Relaxed structures: In0.75Ga0.25P/In0.5625Ga0.4375As on InP(110)

Each layer is strained to the substrate's lattice, and an alloy is one quasirandom cell.

A superlattice of the two layers (As32Ga22In42P32), relaxed in r2SCAN:
128
Lattice="8.3226 0 0 0 11.77 0 0 0 32.8221" pbc="T T T"
P 2.086 4.339 0.908
P 6.224 4.296 0.909
P 6.222 10.222 0.923
In 4.173 5.803 0.963
In 8.296 5.802 1.024
In 8.297 11.752 0.991
P 2.076 10.293 1.068
In 4.167 11.749 1.051
In 2.089 2.925 3.037
In 6.217 8.744 3.015
P 8.314 1.467 3.059
In 6.218 2.932 3.082
P 4.155 7.229 3.085
P 8.316 7.262 3.131
In 2.093 8.744 3.097
P 4.152 1.391 3.182
P 2.075 4.571 5.011
P 6.236 4.61 5.046
P 6.137 10.348 5.001
Ga 0.017 5.905 5.07
Ga 4.133 5.895 5.053
In 0.016 11.683 5.062
Ga 4.148 11.7 5.074
P 2.182 10.266 5.154
P 4.162 1.383 6.956
P 8.321 1.474 7.047
In 2.1 2.919 6.971
In 6.221 2.928 6.988
P 4.062 7.331 6.972
P 0.102 7.368 6.958
Ga 2.106 8.762 7.014
In 6.223 8.75 6.982
In 0.021 5.852 9.047
P 2.085 10.136 8.979
P 2.094 4.357 9.06
P 6.235 4.386 9.068
In 4.147 5.85 9.074
P 6.245 10.219 9.059
In 0.021 11.687 9.06
In 4.148 11.683 9.057
P 0.012 1.432 11.117
In 2.1 2.904 11.141
In 2.103 8.748 11.132
In 6.227 8.755 11.139
P 4.153 1.353 11.191
In 6.23 2.915 11.162
P 4.167 7.248 11.217
P 0.003 7.28 11.173
P 2.085 4.574 13.084
P 6.251 4.6 13.128
Ga 0.028 5.895 13.095
P 6.142 10.351 13.12
Ga 4.156 11.698 13.113
Ga 4.149 5.872 13.16
P 2.198 10.259 13.195
In 0.026 11.685 13.157
P 4.166 1.425 14.962
P 0.106 7.366 14.968
Ga 2.131 8.717 15.039
P 0.006 1.535 15.106
In 2.118 2.955 15.052
In 6.214 2.959 15.089
P 4.08 7.252 15.138
In 6.216 8.709 15.065
As 2.089 10.194 17.024
In 0.009 0.03 17.141
In 4.161 0.022 17.085
In 0.005 5.925 17.091
As 2.186 4.468 17.186
Ga 4.153 5.914 17.151
As 6.243 10.246 17.173
As 6.135 4.441 17.265
As 8.22 1.609 19.239
As 4.258 1.45 19.312
In 2.132 2.99 19.344
Ga 6.179 2.995 19.288
As 4.161 7.183 19.29
As 0.005 7.382 19.258
In 2.146 8.849 19.262
In 6.182 8.838 19.362
As 2.183 10.465 21.325
Ga 4.197 0.094 21.377
In 8.282 0.104 21.381
As 6.146 4.348 21.364
Ga 4.2 5.853 21.385
In 8.283 5.866 21.363
As 2.174 4.475 21.494
As 6.133 10.35 21.506
As 4.159 1.585 23.35
As 0.002 1.729 23.435
Ga 2.133 3.015 23.447
Ga 6.19 3 23.433
As 4.265 7.282 23.426
As 8.216 7.475 23.41
In 2.132 8.846 23.394
Ga 6.185 8.835 23.444
As 2.184 4.449 25.437
As 6.223 10.236 25.445
In 4.188 0.079 25.498
In 8.277 0.089 25.479
As 6.136 4.343 25.524
Ga 4.197 5.855 25.47
In 8.288 5.876 25.486
As 2.079 10.348 25.523
As 8.214 1.635 27.59
In 2.131 3.013 27.647
Ga 6.183 2.999 27.628
As 4.166 7.155 27.584
As 0.008 7.354 27.639
In 2.148 8.831 27.641
As 4.265 1.48 27.716
In 6.187 8.823 27.653
In 8.288 0.098 29.696
As 6.152 4.353 29.703
Ga 4.202 5.86 29.694
As 2.186 10.464 29.694
Ga 4.202 0.094 29.754
As 2.177 4.466 29.836
In 8.288 5.875 29.769
As 6.144 10.345 29.806
As 4.16 1.555 31.748
As 4.259 7.366 31.662
As 0.004 1.665 31.783
Ga 2.116 2.99 31.795
Ga 6.21 2.972 31.763
As 8.213 7.483 31.821
In 2.112 8.885 31.781
Ga 6.196 8.888 31.793
